Relaxed structures: InAs0.5P0.5/In0.3125Al0.6875As0.9375P0.0625 on In0.3125Al0.6875As0.9375P0.0625(001)

Each layer is strained to the substrate's lattice, and an alloy is one quasirandom cell.

Bulk InAs0.5P0.5, strained in its (001) plane (InAs0.5P0.5), relaxed in r2SCAN+rVV10:
{"group": "C2", "cell": {"a": 11.568, "b": 11.568, "c": 12.411, "beta": 90.0}, "sites": [["As", "4c", 0.125, 0.8731, 0.8732], ["As", "4c", 0.1251, 0.3769, 0.873], ["As", "4c", 0.1268, 0.125, 0.6232], ["As", "4c", 0.1272, 0.125, 0.127], ["In", "2a", 0, 0.2499, 0], ["In", "2a", 0, 0.7444, 0], ["In", "2b", 0, 0.2557, 0.5], ["In", "2b", 0, 0.7497, 0.5], ["In", "4c", 0.0026, 0.5028, 0.254], ["In", "4c", 0.0029, 0.997, 0.2539], ["In", "4c", 0.2443, 0.75, 0.2499], ["In", "4c", 0.247, 0.5029, 0.0041], ["In", "4c", 0.2473, 0.4973, 0.5039], ["In", "4c", 0.2499, 0.7502, 0.742], ["P", "4c", 0.1228, 0.625, 0.1271], ["P", "4c", 0.1232, 0.625, 0.6231], ["P", "4c", 0.125, 0.3771, 0.3769], ["P", "4c", 0.1251, 0.8729, 0.3771]]}

Bulk In0.3125Al0.6875As0.9375P0.0625, strained in its (001) plane (11 Al, 15 As, 5 In and 1 P atoms), relaxed in r2SCAN+rVV10:
32
Lattice="8.1798 0 0 0 8.1798 0 0 0 11.5518" pbc="T T T"
In 4.1 0.038 0.722
In 8.169 0.027 0.728
In 4.098 4.055 0.729
Al 8.173 4.062 0.732
As 1.951 3.985 2.199
As 2.05 0.098 2.29
As 6.225 4.098 2.27
As 6.128 8.169 2.36
Al 2.035 2.063 3.689
Al 6.146 2.061 3.684
In 2.069 6.11 3.719
Al 6.104 6.117 3.729
As 0.011 2.047 5.081
As 4.08 2.061 5.064
P 4.185 6.125 5.166
As 8.082 6.133 5.185
Al 0.004 0.027 6.497
Al 0.004 4.063 6.497
Al 4.092 4.11 6.461
Al 4.092 8.165 6.462
As 6.139 0.1 7.84
As 6.13 3.988 7.818
As 2.053 4.099 7.879
As 2.041 8.172 7.9
Al 2.033 2.06 9.292
Al 6.145 2.059 9.298
Al 2.025 6.121 9.31
In 6.158 6.121 9.311
As 4.099 2.048 10.625
As 8.168 2.143 10.717
As 3.992 6.136 10.74
As 0.1 6.036 10.832

A superlattice of the two layers (15 Al, 36 As, 33 In and 12 P atoms), relaxed in r2SCAN:
96
Lattice="8.1798 0 0 0 8.1798 0 0 0 35.943" pbc="T T T"
In 4.12 8.16 0.675
In 8.162 0.007 0.789
In 0.02 4.083 0.837
In 4.09 4.11 0.764
P 2.077 4.109 2.3
As 2.085 8.164 2.3
As 6.12 4.088 2.376
As 6.103 8.178 2.354
In 2.067 2.093 3.826
In 6.122 2.037 3.943
In 2.088 6.09 3.879
In 6.094 6.139 3.959
As 0.039 2.062 5.459
As 4.057 2.06 5.489
As 0.025 6.121 5.465
P 4.065 6.116 5.46
In 0.055 0.003 7.035
In 4.084 4.142 7.039
In 4.039 8.125 6.987
In 0.004 4.091 7.085
As 6.119 8.166 8.546
P 2.062 4.106 8.559
P 6.117 4.108 8.552
P 2.064 8.164 8.557
In 2.092 2.043 10.025
In 6.082 2.09 10.073
In 2.051 6.136 10.07
In 6.128 6.094 10.119
As 0.014 2.058 11.585
P 4.068 2.053 11.602
P 0.018 6.119 11.572
P 4.07 6.131 11.598
In 4.079 0 13.092
In 0.055 4.142 13.139
In 4.03 4.094 13.102
In 0.003 8.126 13.094
As 6.123 4.121 14.634
P 2.052 4.112 14.68
As 2.033 8.163 14.704
As 6.139 8.15 14.679
In 2.005 2.102 16.211
In 6.167 2.066 16.194
In 2.066 6.082 16.269
In 6.105 6.113 16.29
As 4.101 2.051 17.731
P 4.083 6.125 17.789
As 8.158 2.156 17.86
As 8.177 6.025 17.871
In 8.152 0.002 19.331
In 4.119 4.107 19.302
In 4.111 8.159 19.279
Al 8.146 4.089 19.355
As 2.061 0.076 20.847
As 1.962 4.01 20.762
As 6.21 4.109 20.883
As 6.111 8.161 20.951
Al 2.043 2.062 22.222
Al 6.134 2.057 22.258
In 2.069 6.112 22.303
Al 6.098 6.122 22.323
As 0.02 2.045 23.619
As 4.069 2.059 23.622
P 4.18 6.127 23.743
As 8.082 6.135 23.756
Al 0.007 0.034 25.044
Al 0.007 4.056 25.041
Al 4.087 4.106 25.014
Al 4.087 8.169 25.016
As 6.139 0.103 26.374
As 6.131 3.984 26.353
As 2.051 4.097 26.42
As 2.04 8.173 26.441
Al 2.033 2.057 27.82
Al 6.145 2.057 27.824
Al 2.027 6.122 27.838
In 6.158 6.121 27.837
As 4.098 2.044 29.14
As 8.168 2.139 29.227
As 0.102 6.039 29.349
As 3.992 6.139 29.264
In 4.102 0.044 30.792
In 8.171 0.031 30.788
In 4.095 4.049 30.787
Al 8.178 4.057 30.777
As 1.945 3.971 32.246
As 6.235 4.092 32.299
As 2.047 0.11 32.352
As 6.135 8.171 32.418
Al 6.161 2.073 33.722
In 2.069 6.104 33.744
Al 2.022 2.069 33.757
Al 6.112 6.1 33.752
As 4.099 2.083 35.063
As 8.176 2.061 35.131
P 4.194 6.099 35.135
As 8.081 6.118 35.185
